Relaxed structures from a DFT study of As substituting for Si at the coincidence interface of C54 TiSi2(001) with Ti-terminated TiN(111)

They can include metastable forms and reference structures, such as a clean host or a free molecule. Learned potentials proposed many of the starting structures, and made any amorphous part.

A slab (AsN57Si83Ti118, net moment 9.8 μB), relaxed in r2SCAN with the first 59 atoms held:
259
Lattice="11.873 4.1324 0 2.3153 12.3972 0 0 0 33.44" pbc="T T F"
N 5.993 2.881 12.629
N 10.833 10.036 12.637
N 9.554 12.662 12.638
N 11.152 15.067 12.637
N 1.489 0.721 12.671
N 3.136 3.07 12.661
N 10.489 5.062 12.72
N 7.623 5.269 12.656
N 4.684 5.479 12.679
N 1.853 5.725 12.714
N 12.097 7.457 12.729
N 9.222 7.666 12.7
N 6.315 7.886 12.724
N 3.45 8.088 12.681
N 7.937 10.29 12.687
N 5.061 10.464 12.736
N 2.166 10.709 12.698
N 12.441 12.46 12.67
N 6.671 12.865 12.661
Ti 6.109 4.567 13.722
Ti 10.93 11.698 13.731
Ti 4.564 2.109 13.843
Ti 7.717 6.919 13.849
Ti 9.324 9.356 13.83
Ti 5.141 12.143 13.834
Ti 1.655 2.391 13.873
Ti 8.968 4.285 13.901
Ti 3.227 4.673 13.916
Ti 4.81 7.104 13.888
Ti 1.941 7.447 13.91
Ti 12.232 9.164 13.885
Ti 3.497 9.743 13.884
Ti 8.077 11.992 13.892
Ti 2.341 12.381 13.874
Ti 12.467 14.15 13.855
Ti 9.672 14.332 13.866
Ti 10.572 6.721 13.986
Ti 6.492 9.552 13.988
Si 6.182 6.657 16.047
Si 10.833 9.557 16.049
Si 13.532 13.508 16.039
Si 8.488 13.602 16.032
Si 1.203 1.204 16.094
Si 3.486 2.709 16.054
Si 8.522 5.519 16.061
Si 8.543 10.79 16.062
Si 3.856 11.013 16.078
Si 10.798 15.091 16.07
Ti 6.071 3.892 16.218
Si 3.765 5.577 16.19
Si 1.316 6.602 16.196
Ti 10.915 12.4 16.217
Ti 1.279 3.96 16.28
Ti 10.782 3.991 16.3
Ti 3.899 8.213 16.301
Ti 8.494 8.15 16.286
Ti 6.212 12.269 16.264
Si 6.184 9.599 16.443
Si 10.831 6.714 16.457
Ti 4.488 2.155 6.504
Ti 1.608 2.373 6.511
Ti 8.99 4.333 6.507
Ti 6.106 4.551 6.503
Ti 3.222 4.767 6.507
Ti 10.603 6.722 6.513
Ti 7.722 6.941 6.51
Ti 4.84 7.161 6.512
Ti 1.958 7.377 6.51
Ti 12.215 9.114 6.511
Ti 9.335 9.328 6.511
Ti 6.455 9.548 6.514
Ti 3.575 9.77 6.515
Ti 10.95 11.723 6.502
Ti 8.069 11.939 6.505
Ti 5.189 12.158 6.512
Ti 2.312 12.38 6.511
Ti 12.569 14.12 6.505
Ti 9.687 14.336 6.499
N 2.988 1.429 7.669
N 7.487 3.607 7.662
N 4.602 3.824 7.663
N 1.723 4.041 7.671
N 11.983 5.781 7.675
N 9.105 5.998 7.674
N 6.219 6.217 7.67
N 3.337 6.436 7.67
N 10.717 8.386 7.674
N 7.835 8.604 7.674
N 4.955 8.823 7.676
N 2.077 9.044 7.672
N 12.332 10.782 7.669
N 9.449 10.995 7.667
N 6.569 11.213 7.671
N 3.691 11.435 7.677
N 11.066 13.393 7.661
N 8.183 13.608 7.662
N 12.685 15.787 7.67
Ti 1.488 0.704 8.904
Ti 5.985 2.88 8.884
Ti 3.102 3.097 8.897
Ti 10.485 5.057 8.91
Ti 7.602 5.276 8.893
Ti 4.717 5.49 8.892
Ti 1.841 5.707 8.904
Ti 12.099 7.447 8.909
Ti 9.216 7.665 8.908
Ti 6.334 7.882 8.91
Ti 3.455 8.1 8.91
Ti 10.832 10.054 8.895
Ti 7.947 10.27 8.903
Ti 5.069 10.488 8.909
Ti 2.19 10.711 8.903
Ti 12.447 12.45 8.89
Ti 9.564 12.664 8.885
Ti 6.682 12.879 8.895
Ti 11.183 15.062 8.893
N 4.486 2.15 10.164
N 1.604 2.374 10.187
N 8.989 4.336 10.173
N 6.1 4.553 10.16
N 3.214 4.766 10.177
N 10.604 6.72 10.19
N 7.723 6.94 10.186
N 4.831 7.161 10.185
N 1.955 7.378 10.178
N 12.216 9.111 10.184
N 9.33 9.321 10.183
N 6.448 9.542 10.194
N 3.571 9.765 10.191
N 10.947 11.72 10.165
N 8.058 11.936 10.171
N 5.184 12.152 10.183
N 12.565 14.125 10.172
N 9.678 14.332 10.156
N 14.18 16.515 10.19
Ti 7.493 3.609 11.425
Ti 4.593 3.826 11.432
Ti 6.208 6.224 11.443
Ti 12.336 10.777 11.444
Ti 9.438 10.984 11.431
Ti 11.062 13.397 11.428
Ti 8.186 13.605 11.437
Ti 2.983 1.427 11.451
Ti 1.724 4.044 11.482
Ti 11.985 5.788 11.489
Ti 9.107 5.997 11.475
Ti 3.337 6.426 11.472
Ti 10.722 8.378 11.472
Ti 7.82 8.6 11.484
Ti 4.952 8.828 11.498
Ti 2.057 9.044 11.457
Ti 6.563 11.204 11.478
Ti 3.681 11.436 11.461
Ti 12.684 15.79 11.473
Ti 4.931 1.94 18.234
Ti 12.07 14.341 18.238
Si 7.367 3.34 18.289
Si 2.592 3.352 18.345
Si 4.871 4.687 18.309
Ti 7.31 6.073 18.312
Si 2.54 8.794 18.344
Ti 9.693 10.208 18.309
Si 2.579 11.592 18.332
Si 12.118 11.599 18.309
Si 9.62 12.945 18.288
Si 4.854 12.965 18.314
Si 9.64 4.722 18.38
Ti 2.558 6.072 18.395
Ti 12.09 6.054 18.43
Si 4.994 7.459 18.403
Si 9.683 7.468 18.428
Si 7.317 8.813 18.417
Si 12.009 8.811 18.395
Ti 4.903 10.233 18.41
Si 7.359 11.564 18.359
Si 4.988 3.319 20.437
Si 9.726 11.622 20.446
Si 7.235 12.963 20.445
Si 12.015 12.96 20.441
Ti 9.655 14.342 20.437
Si 12.072 15.717 20.449
Si 0.164 0.524 20.532
Ti 2.57 1.946 20.502
Si 2.524 4.681 20.515
Si 7.273 4.664 20.454
Ti 4.93 6.052 20.494
Ti 9.698 6.061 20.525
Si 7.331 7.443 20.491
Si 2.589 7.47 20.509
Si 12.1 7.476 20.522
Si 4.898 8.808 20.503
Si 9.666 8.841 20.5
Ti 2.552 10.205 20.49
Ti 7.3 10.221 20.506
Ti 12.068 10.226 20.49
Si 4.957 11.633 20.514
Si 6.109 2.614 22.577
Ti 3.768 4 22.61
Ti 8.524 4.013 22.58
Si 6.166 5.38 22.594
Si 3.705 6.748 22.626
Si 8.468 6.755 22.594
Ti 6.125 8.141 22.607
Ti 10.865 8.127 22.63
Si 3.77 9.518 22.621
Si 8.512 9.53 22.591
Si 6.07 10.892 22.633
Si 10.829 10.867 22.597
Ti 3.728 12.278 22.642
Ti 8.486 12.28 22.577
Ti 13.212 12.27 22.627
Si 6.134 13.653 22.621
Si 10.882 13.67 22.556
Si 13.194 15.041 22.615
Si 1.354 2.641 22.67
Si 1.402 5.393 22.661
Si 10.943 5.409 22.668
Si 3.741 2.628 24.748
Si 8.495 5.408 24.696
Si 6.093 6.746 24.714
Ti 8.494 8.138 24.705
Si 6.189 9.507 24.749
Si 10.89 9.559 24.709
Si 3.764 10.859 24.742
Si 8.518 10.859 24.701
Ti 10.857 12.309 24.697
Si 8.544 13.653 24.712
Si 13.279 13.689 24.74
Si 10.833 15.018 24.7
Si 1.418 1.265 24.782
Ti 6.121 3.998 24.758
Ti 10.921 4.008 24.819
Si 3.742 5.397 24.751
Si 1.283 6.762 24.814
Ti 3.741 8.138 24.79
Ti 6.138 12.268 24.819
Ti 1.365 4.016 24.886
Si 10.806 6.793 24.851
Ti 5.041 1.913 26.818
Si 7.481 3.302 26.802
Si 9.546 4.899 26.816
Si 5.091 7.43 26.838
Ti 9.773 10.201 26.836
Si 7.556 11.504 26.846
Si 4.845 4.784 26.87
Ti 7.269 6.034 26.853
Ti 12.031 6.011 26.891
Ti 2.528 6.112 26.873
Si 2.339 8.796 26.895
Si 7.322 8.777 26.88
Ti 5.016 10.177 26.862
Si 2.758 11.403 26.88
Si 4.773 12.976 26.892
Si 9.697 13.027 26.888
Ti 12.088 14.467 26.852
Si 2.866 3.196 26.99
Si 9.53 7.543 27.003
Si 11.871 11.849 27.063
As 0.865 4.256 27.587

A slab (AsN57Si83Ti118, net moment 9.8 μB), relaxed in r2SCAN with the first 59 atoms held:
259
Lattice="11.873 4.1324 0 2.3153 12.3972 0 0 0 33.44" pbc="T T F"
N 5.993 2.881 12.629
N 10.833 10.036 12.637
N 9.554 12.662 12.638
N 11.152 15.067 12.637
N 1.489 0.721 12.671
N 3.136 3.07 12.661
N 10.489 5.062 12.72
N 7.623 5.269 12.656
N 4.684 5.479 12.679
N 1.853 5.725 12.714
N 12.097 7.457 12.729
N 9.222 7.666 12.7
N 6.315 7.886 12.724
N 3.45 8.088 12.681
N 7.937 10.29 12.687
N 5.061 10.464 12.736
N 2.166 10.709 12.698
N 12.441 12.46 12.67
N 6.671 12.865 12.661
Ti 6.109 4.567 13.722
Ti 10.93 11.698 13.731
Ti 4.564 2.109 13.843
Ti 7.717 6.919 13.849
Ti 9.324 9.356 13.83
Ti 5.141 12.143 13.834
Ti 1.655 2.391 13.873
Ti 8.968 4.285 13.901
Ti 3.227 4.673 13.916
Ti 4.81 7.104 13.888
Ti 1.941 7.447 13.91
Ti 12.232 9.164 13.885
Ti 3.497 9.743 13.884
Ti 8.077 11.992 13.892
Ti 2.341 12.381 13.874
Ti 12.467 14.15 13.855
Ti 9.672 14.332 13.866
Ti 10.572 6.721 13.986
Ti 6.492 9.552 13.988
Si 6.182 6.657 16.047
Si 10.833 9.557 16.049
Si 13.532 13.508 16.039
Si 8.488 13.602 16.032
Si 1.203 1.204 16.094
Si 3.486 2.709 16.054
Si 8.522 5.519 16.061
Si 8.543 10.79 16.062
Si 3.856 11.013 16.078
Si 10.798 15.091 16.07
Ti 6.071 3.892 16.218
Si 3.765 5.577 16.19
Si 1.316 6.602 16.196
Ti 10.915 12.4 16.217
Ti 1.279 3.96 16.28
Ti 10.782 3.991 16.3
Ti 3.899 8.213 16.301
Ti 8.494 8.15 16.286
Ti 6.212 12.269 16.264
Si 6.184 9.599 16.443
Si 10.831 6.714 16.457
Ti 4.488 2.155 6.504
Ti 1.608 2.373 6.511
Ti 8.991 4.333 6.506
Ti 6.106 4.551 6.503
Ti 3.222 4.767 6.507
Ti 10.603 6.722 6.513
Ti 7.722 6.941 6.51
Ti 4.84 7.161 6.512
Ti 1.958 7.377 6.51
Ti 12.215 9.114 6.511
Ti 9.335 9.328 6.511
Ti 6.455 9.549 6.514
Ti 3.575 9.77 6.515
Ti 10.95 11.723 6.502
Ti 8.069 11.939 6.505
Ti 5.189 12.158 6.512
Ti 2.312 12.38 6.511
Ti 12.569 14.12 6.505
Ti 9.687 14.336 6.499
N 2.988 1.429 7.669
N 7.487 3.607 7.662
N 4.603 3.824 7.662
N 1.723 4.041 7.671
N 11.983 5.781 7.675
N 9.105 5.998 7.674
N 6.219 6.217 7.67
N 3.337 6.436 7.67
N 10.717 8.386 7.674
N 7.835 8.604 7.674
N 4.955 8.823 7.676
N 2.077 9.044 7.672
N 12.332 10.782 7.669
N 9.449 10.995 7.667
N 6.569 11.213 7.671
N 3.691 11.435 7.677
N 11.066 13.393 7.661
N 8.183 13.608 7.662
N 12.685 15.787 7.67
Ti 1.488 0.704 8.904
Ti 5.985 2.88 8.884
Ti 3.102 3.097 8.897
Ti 10.485 5.057 8.91
Ti 7.602 5.276 8.893
Ti 4.717 5.49 8.892
Ti 1.841 5.707 8.904
Ti 12.099 7.447 8.909
Ti 9.216 7.665 8.908
Ti 6.334 7.882 8.91
Ti 3.455 8.1 8.91
Ti 10.832 10.054 8.895
Ti 7.947 10.27 8.903
Ti 5.069 10.488 8.909
Ti 2.19 10.711 8.903
Ti 12.447 12.45 8.89
Ti 9.564 12.664 8.885
Ti 6.682 12.879 8.895
Ti 11.184 15.062 8.893
N 4.486 2.15 10.164
N 1.604 2.374 10.187
N 8.989 4.336 10.173
N 6.1 4.553 10.16
N 3.214 4.766 10.177
N 10.604 6.72 10.19
N 7.723 6.94 10.186
N 4.831 7.161 10.185
N 1.955 7.378 10.178
N 12.216 9.111 10.184
N 9.33 9.321 10.183
N 6.448 9.542 10.194
N 3.571 9.765 10.191
N 10.947 11.72 10.165
N 8.058 11.936 10.171
N 5.184 12.152 10.183
N 12.565 14.125 10.173
N 9.678 14.332 10.156
N 14.18 16.515 10.19
Ti 7.493 3.609 11.425
Ti 4.593 3.826 11.432
Ti 6.208 6.224 11.443
Ti 12.336 10.777 11.444
Ti 9.438 10.984 11.431
Ti 11.062 13.396 11.428
Ti 8.186 13.605 11.437
Ti 2.983 1.427 11.451
Ti 1.724 4.044 11.482
Ti 11.985 5.787 11.489
Ti 9.107 5.997 11.475
Ti 3.337 6.426 11.472
Ti 10.722 8.378 11.472
Ti 7.82 8.6 11.484
Ti 4.952 8.828 11.498
Ti 2.057 9.044 11.457
Ti 6.563 11.204 11.478
Ti 3.681 11.436 11.461
Ti 12.684 15.79 11.473
Ti 4.931 1.942 18.229
Ti 12.069 14.345 18.244
Si 7.371 3.344 18.292
Si 2.592 3.355 18.335
Si 4.875 4.69 18.305
Ti 7.312 6.074 18.317
Si 2.54 8.798 18.34
Ti 9.694 10.206 18.316
Si 2.578 11.59 18.327
Si 12.12 11.604 18.313
Si 9.623 12.948 18.289
Si 4.858 12.965 18.304
Si 9.639 4.72 18.393
Ti 2.558 6.077 18.389
Ti 12.092 6.055 18.43
Si 4.995 7.459 18.401
Si 9.688 7.465 18.436
Si 7.313 8.806 18.421
Si 12.011 8.81 18.401
Ti 4.902 10.23 18.404
Si 7.355 11.557 18.353
Si 4.994 3.318 20.424
Si 7.25 12.962 20.425
Ti 9.661 14.341 20.442
Si 0.159 0.52 20.527
Ti 2.565 1.948 20.476
Si 2.528 4.681 20.493
Si 7.279 4.664 20.468
Ti 4.938 6.051 20.489
Ti 9.694 6.064 20.55
Si 7.348 7.442 20.51
Si 2.58 7.477 20.497
Si 12.095 7.472 20.526
Si 4.903 8.809 20.496
Si 9.659 8.838 20.518
Ti 2.545 10.209 20.485
Ti 7.316 10.214 20.505
Ti 12.061 10.229 20.496
Si 4.95 11.632 20.494
Si 9.731 11.624 20.454
Si 12.007 12.966 20.453
Si 12.077 15.719 20.47
Si 6.126 2.633 22.571
Ti 3.772 3.999 22.583
Ti 8.527 4.012 22.607
Si 1.401 5.374 22.623
Si 6.183 5.399 22.603
Si 3.715 6.754 22.588
Ti 6.11 8.136 22.612
Ti 10.87 8.138 22.638
Si 3.758 9.547 22.614
Si 8.517 9.523 22.641
Si 6.073 10.885 22.581
Si 10.818 10.9 22.602
Ti 3.734 12.289 22.635
Ti 8.469 12.275 22.571
Ti 13.241 12.289 22.628
Si 6.135 13.661 22.557
Si 10.891 13.676 22.594
Si 1.353 2.607 22.659
Si 10.94 5.373 22.679
Si 8.469 6.763 22.658
Si 13.193 15.021 22.654
Si 3.791 2.604 24.683
Si 3.76 5.391 24.708
Si 1.317 6.73 24.743
Si 6.057 6.758 24.74
Ti 3.742 8.108 24.722
Si 6.079 9.568 24.715
Si 10.838 9.561 24.733
Si 3.71 10.858 24.715
Si 8.413 10.92 24.731
Ti 6.105 12.284 24.687
Si 8.514 13.663 24.689
Si 10.855 15.012 24.739
Si 1.475 1.231 24.845
Ti 1.364 4.009 24.818
Ti 6.161 4.009 24.762
Si 8.541 5.383 24.761
Si 10.866 6.754 24.785
Ti 8.46 8.153 24.838
Ti 10.862 12.28 24.767
Si 13.311 13.657 24.807
Ti 10.917 4.002 24.89
Ti 5.025 1.978 26.835
Si 2.749 3.113 26.807
Si 4.801 4.713 26.812
Ti 7.248 6.105 26.834
Ti 4.817 10.216 26.845
Ti 9.578 10.239 26.846
Si 9.515 12.97 26.817
Si 7.451 3.224 26.861
Ti 2.502 5.944 26.854
Ti 12.135 6.143 26.891
Si 4.903 7.381 26.914
Si 9.842 7.437 26.897
Si 7.034 8.921 26.857
Si 11.839 9.018 26.878
Si 7.275 11.64 26.864
Si 12.245 11.632 26.896
Ti 12.074 14.306 26.869
Si 9.423 4.821 27
Si 5.074 12.874 26.993
Si 2.733 8.551 27.091
As 13.743 16.158 27.585

A slab (AsN57Si83Ti118, net moment 9.8 μB), relaxed in r2SCAN with the first 59 atoms held:
259
Lattice="11.873 4.1324 0 2.3153 12.3972 0 0 0 33.44" pbc="T T F"
N 5.993 2.881 12.629
N 10.833 10.036 12.637
N 9.554 12.662 12.638
N 11.152 15.067 12.637
N 1.489 0.721 12.671
N 3.136 3.07 12.661
N 10.489 5.062 12.72
N 7.623 5.269 12.656
N 4.684 5.479 12.679
N 1.853 5.725 12.714
N 12.097 7.457 12.729
N 9.222 7.666 12.7
N 6.315 7.886 12.724
N 3.45 8.088 12.681
N 7.937 10.29 12.687
N 5.061 10.464 12.736
N 2.166 10.709 12.698
N 12.441 12.46 12.67
N 6.671 12.865 12.661
Ti 6.109 4.567 13.722
Ti 10.93 11.698 13.731
Ti 4.564 2.109 13.843
Ti 7.717 6.919 13.849
Ti 9.324 9.356 13.83
Ti 5.141 12.143 13.834
Ti 1.655 2.391 13.873
Ti 8.968 4.285 13.901
Ti 3.227 4.673 13.916
Ti 4.81 7.104 13.888
Ti 1.941 7.447 13.91
Ti 12.232 9.164 13.885
Ti 3.497 9.743 13.884
Ti 8.077 11.992 13.892
Ti 2.341 12.381 13.874
Ti 12.467 14.15 13.855
Ti 9.672 14.332 13.866
Ti 10.572 6.721 13.986
Ti 6.492 9.552 13.988
Si 6.182 6.657 16.047
Si 10.833 9.557 16.049
Si 13.532 13.508 16.039
Si 8.488 13.602 16.032
Si 1.203 1.204 16.094
Si 3.486 2.709 16.054
Si 8.522 5.519 16.061
Si 8.543 10.79 16.062
Si 3.856 11.013 16.078
Si 10.798 15.091 16.07
Ti 6.071 3.892 16.218
Si 3.765 5.577 16.19
Si 1.316 6.602 16.196
Ti 10.915 12.4 16.217
Ti 1.279 3.96 16.28
Ti 10.782 3.991 16.3
Ti 3.899 8.213 16.301
Ti 8.494 8.15 16.286
Ti 6.212 12.269 16.264
Si 6.184 9.599 16.443
Si 10.831 6.714 16.457
Ti 4.488 2.155 6.504
Ti 1.608 2.373 6.511
Ti 8.99 4.333 6.507
Ti 6.106 4.551 6.503
Ti 3.222 4.767 6.507
Ti 10.603 6.722 6.513
Ti 7.722 6.941 6.51
Ti 4.84 7.161 6.513
Ti 1.958 7.377 6.51
Ti 12.215 9.114 6.511
Ti 9.335 9.328 6.511
Ti 6.455 9.549 6.514
Ti 3.575 9.77 6.515
Ti 10.95 11.723 6.502
Ti 8.069 11.939 6.505
Ti 5.189 12.158 6.512
Ti 2.312 12.38 6.511
Ti 12.569 14.12 6.505
Ti 9.687 14.336 6.499
N 2.988 1.429 7.669
N 7.487 3.607 7.662
N 4.602 3.824 7.663
N 1.723 4.041 7.671
N 11.983 5.781 7.675
N 9.105 5.998 7.674
N 6.219 6.217 7.67
N 3.337 6.436 7.67
N 10.717 8.387 7.674
N 7.835 8.604 7.674
N 4.955 8.823 7.676
N 2.077 9.044 7.673
N 12.332 10.782 7.669
N 9.449 10.995 7.667
N 6.569 11.213 7.671
N 3.691 11.435 7.677
N 11.066 13.393 7.662
N 8.183 13.608 7.662
N 12.685 15.787 7.67
Ti 1.488 0.704 8.904
Ti 5.984 2.88 8.884
Ti 3.102 3.097 8.897
Ti 10.485 5.057 8.91
Ti 7.602 5.276 8.893
Ti 4.717 5.49 8.892
Ti 1.841 5.707 8.904
Ti 12.099 7.447 8.909
Ti 9.216 7.665 8.908
Ti 6.334 7.882 8.91
Ti 3.455 8.1 8.91
Ti 10.832 10.054 8.895
Ti 7.947 10.27 8.903
Ti 5.069 10.488 8.909
Ti 2.19 10.711 8.903
Ti 12.447 12.45 8.89
Ti 9.565 12.665 8.885
Ti 6.682 12.879 8.895
Ti 11.183 15.062 8.893
N 4.486 2.151 10.164
N 1.604 2.374 10.188
N 8.989 4.336 10.173
N 6.1 4.553 10.16
N 3.214 4.766 10.177
N 10.604 6.72 10.19
N 7.723 6.94 10.186
N 4.831 7.161 10.185
N 1.955 7.378 10.178
N 12.216 9.111 10.184
N 9.331 9.321 10.183
N 6.448 9.542 10.194
N 3.571 9.765 10.191
N 10.947 11.72 10.165
N 8.058 11.936 10.171
N 5.184 12.152 10.183
N 12.565 14.125 10.173
N 9.678 14.332 10.156
N 14.18 16.515 10.19
Ti 7.493 3.609 11.425
Ti 4.593 3.826 11.432
Ti 6.208 6.224 11.443
Ti 12.336 10.777 11.444
Ti 9.438 10.984 11.431
Ti 11.062 13.397 11.428
Ti 8.186 13.605 11.437
Ti 2.983 1.427 11.451
Ti 1.724 4.044 11.482
Ti 11.985 5.788 11.489
Ti 9.107 5.997 11.475
Ti 3.337 6.426 11.472
Ti 10.722 8.378 11.473
Ti 7.82 8.6 11.484
Ti 4.952 8.828 11.498
Ti 2.057 9.044 11.458
Ti 6.563 11.204 11.478
Ti 3.681 11.436 11.461
Ti 12.684 15.79 11.474
Ti 4.928 1.942 18.236
Ti 12.066 14.342 18.235
Si 7.366 3.345 18.291
Si 2.59 3.355 18.342
Si 4.876 4.692 18.308
Ti 7.313 6.076 18.314
Si 2.538 8.797 18.347
Ti 9.695 10.211 18.307
Si 2.578 11.584 18.335
Si 12.122 11.604 18.309
Si 4.853 12.957 18.311
Si 9.619 12.95 18.285
Si 9.637 4.717 18.38
Ti 2.56 6.076 18.395
Ti 12.089 6.051 18.426
Si 4.996 7.463 18.407
Si 9.683 7.472 18.424
Si 7.317 8.817 18.422
Si 12.011 8.815 18.392
Ti 4.903 10.23 18.414
Si 7.356 11.56 18.359
Si 4.98 3.325 20.436
Si 9.724 11.623 20.447
Si 7.235 12.96 20.441
Si 12.007 12.966 20.442
Ti 9.655 14.339 20.437
Si 0.166 0.518 20.523
Ti 2.57 1.942 20.485
Si 2.535 4.679 20.509
Si 7.27 4.666 20.452
Ti 4.929 6.057 20.496
Ti 9.696 6.064 20.514
Si 7.328 7.445 20.499
Si 2.6 7.468 20.515
Si 12.097 7.477 20.506
Si 4.895 8.808 20.52
Si 9.664 8.843 20.492
Ti 2.553 10.201 20.509
Ti 7.297 10.223 20.517
Ti 12.067 10.231 20.488
Si 4.959 11.626 20.523
Si 12.072 15.714 20.453
Si 1.354 2.632 22.62
Si 6.113 2.613 22.555
Ti 3.784 4.013 22.627
Ti 8.508 4.005 22.582
Si 1.417 5.405 22.624
Si 6.167 5.416 22.601
Si 10.925 5.391 22.639
Si 8.481 6.755 22.594
Ti 10.87 8.143 22.607
Ti 6.131 8.156 22.63
Si 8.525 9.528 22.591
Si 10.829 10.903 22.589
Ti 3.713 12.268 22.642
Ti 8.472 12.271 22.575
Ti 13.227 12.283 22.611
Si 6.12 13.64 22.611
Si 10.885 13.671 22.577
Si 13.179 15.028 22.626
Si 3.72 6.759 22.664
Si 3.77 9.509 22.672
Si 6.053 10.874 22.662
Si 1.361 1.292 24.741
Si 3.717 2.593 24.738
Ti 6.14 3.973 24.698
Si 8.476 5.426 24.705
Si 6.105 6.723 24.711
Ti 8.502 8.148 24.705
Si 10.903 9.54 24.712
Si 8.5 10.877 24.692
Si 8.48 13.661 24.697
Si 10.768 15.026 24.715
Ti 1.383 4.013 24.789
Ti 10.858 4.015 24.823
Si 3.838 5.388 24.815
Si 1.379 6.754 24.752
Si 10.808 6.778 24.751
Si 6.19 9.492 24.849
Si 3.706 10.884 24.782
Ti 6.075 12.275 24.816
Ti 10.875 12.285 24.754
Si 13.255 13.654 24.751
Ti 3.758 8.133 24.889
Si 9.441 4.783 26.848
Ti 7.223 6.083 26.838
Si 11.904 8.855 26.835
Si 7.449 11.387 26.811
Si 9.52 12.979 26.8
Ti 11.956 14.372 26.82
Ti 4.911 1.816 26.851
Si 7.301 3.256 26.89
Si 2.788 3.356 26.894
Ti 2.591 6.037 26.874
Ti 11.984 6.108 26.86
Si 9.675 7.51 26.88
Ti 4.966 10.269 26.892
Ti 9.726 10.25 26.852
Si 12.145 11.504 26.872
Si 2.67 11.573 26.893
Si 4.685 13.144 26.881
Si 7.462 8.744 27
Si 2.257 8.955 26.992
Si 5.129 4.434 27.065
As 4.255 7.891 27.59
